Relaxed crystal structures

RbCu3S2 (C2/m), relaxed in HSE06:
{"group": "C2/m", "cell": {"a": 14.851, "b": 3.96, "c": 8.477, "beta": 112.36}, "sites": [["Rb", "4i", 0.1345, 0, 0.0422], ["Cu", "4i", 0.0641, 0, 0.4066], ["Cu", "4i", 0.3116, 0, 0.5779], ["Cu", "4i", 0.4043, 0, 0.363], ["S", "4i", 0.191, 0, 0.6757], ["S", "4i", 0.4768, 0, 0.7481]]}

Cu2GeS3 (Cmc21), relaxed in HSE06:
{"group": "Cmc2_1", "cell": {"a": 11.189, "b": 6.498, "c": 6.166}, "sites": [["Cu", "8b", 0.1636, 0.3355, 0.005], ["Ge", "4a", 0, 0.1729, 0.4798], ["S", "8b", 0.1644, 0.3274, 0.3787], ["S", "4a", 0, 0.1606, 0.8584]]}

Cu2GeS3 (Cmc21), relaxed in HSE06:
{"group": "Cmc2_1", "cell": {"a": 3.714, "b": 19.526, "c": 6.176}, "sites": [["Ge", "4a", 0, 0.1182, 0.01], ["Cu", "4a", 0, 0.4432, -0.0016], ["Cu", "4a", 0, 0.778, 0.004], ["S", "4a", 0, 0.1123, 0.366], ["S", "4a", 0, 0.4425, 0.376], ["S", "4a", 0, 0.7793, 0.3746]]}

Cu2GeS3 (Imm2), no spin, relaxed in HSE06:
{"group": "Imm2", "cell": {"a": 3.729, "b": 11.177, "c": 5.365}, "sites": [["Ge", "2a", 0, 0, 0], ["Cu", "4d", 0, 0.3342, 0.0327], ["S", "2b", 0, 0.5, 0.7654], ["S", "4d", 0, 0.1658, 0.7829]]}

CuAsS (Pnma), relaxed in HSE06:
{"group": "Pnma", "cell": {"a": 11.394, "b": 3.781, "c": 5.482}, "sites": [["Cu", "4c", 0.1742, 0.25, 0.0626], ["As", "4c", 0.013, 0.25, 0.3525], ["S", "4c", 0.1654, 0.75, 0.8194]]}

CuGaS2 (P-4m2), no spin, relaxed in HSE06:
{"group": "P-4m2", "cell": {"a": 3.728, "c": 5.442}, "sites": [["Cu", "1a", 0, 0, 0], ["Ga", "1c", 0.5, 0.5, 0.5], ["S", "2g", 0, 0.5, 0.2515]]}

CuGaS2 (Cm), relaxed in HSE06:
{"group": "Cm", "cell": {"a": 6.51, "b": 11.371, "c": 6.511, "beta": 108.8}, "sites": [["Ga", "2a", 0, 0, 0], ["Ga", "4b", -0.0229, 0.1687, 0.4686], ["Cu", "2a", 0.4701, 0, 0.4713], ["Cu", "4b", -0.0287, 0.3325, -0.0213], ["S", "2a", 0.3566, 0, 0.0998], ["S", "4b", 0.3489, 0.1706, 0.6011], ["S", "4b", 0.349, 0.3365, 0.1005], ["S", "2a", 0.8558, 0, 0.6091]]}

Cu2GeS3 (C2221), no spin, relaxed in HSE06:
{"group": "C222_1", "cell": {"a": 5.385, "b": 15.756, "c": 5.273}, "sites": [["Cu", "4b", 0, 0.0842, 0.25], ["Cu", "4b", 0, 0.7462, 0.25], ["Ge", "4b", 0, 0.412, 0.25], ["S", "4a", 0.7411, 0, 0], ["S", "8c", 0.2483, 0.3354, 0.4879]]}

Cu2GeS3 (C2221), relaxed in HSE06:
{"group": "C222_1", "cell": {"a": 5.385, "b": 15.755, "c": 5.273}, "sites": [["Cu", "4b", 0, 0.0842, 0.25], ["Cu", "4b", 0, 0.7462, 0.25], ["Ge", "4b", 0, 0.412, 0.25], ["S", "4a", 0.7411, 0, 0], ["S", "8c", 0.2483, 0.3354, 0.4879]]}

Cu2GeS3 (Cc), no spin, relaxed in HSE06:
{"group": "Cc", "cell": {"a": 11.245, "b": 6.47, "c": 7.169, "beta": 120.85}, "sites": [["Ge", "4a", -0.0106, 0.0846, -0.0105], ["Cu", "4a", 0.342, 0.0887, 0.0214], ["Cu", "4a", 0.6726, 0.0761, -0.0025], ["S", "4a", 0.1229, 0.0778, 0.371], ["S", "4a", 0.4639, 0.0891, 0.3931], ["S", "4a", 0.7966, 0.0884, 0.3707]]}

CuGaS2 (Pmc21), no spin, relaxed in HSE06:
{"group": "Pmc2_1", "cell": {"a": 3.715, "b": 6.571, "c": 6.208}, "sites": [["Cu", "2a", 0, 0.3301, 0], ["Ga", "2b", 0.5, 0.8397, -0.0082], ["S", "2a", 0, 0.3347, 0.3721], ["S", "2b", 0.5, 0.8358, 0.362]]}

CuGaS2 (P-4m2), relaxed in HSE06:
{"group": "P-4m2", "cell": {"a": 3.728, "c": 5.441}, "sites": [["Cu", "1a", 0, 0, 0], ["Ga", "1c", 0.5, 0.5, 0.5], ["S", "2g", 0, 0.5, 0.2516]]}

Cu2GeS3 (Cmc21), relaxed in r2SCAN:
{"group": "Cmc2_1", "cell": {"a": 11.09, "b": 6.438, "c": 6.149}, "sites": [["Cu", "8b", 0.1643, 0.3353, 0.005], ["Ge", "4a", 0, 0.1741, 0.4814], ["S", "8b", 0.1669, 0.3308, 0.3757], ["S", "4a", 0, 0.167, 0.8632]]}
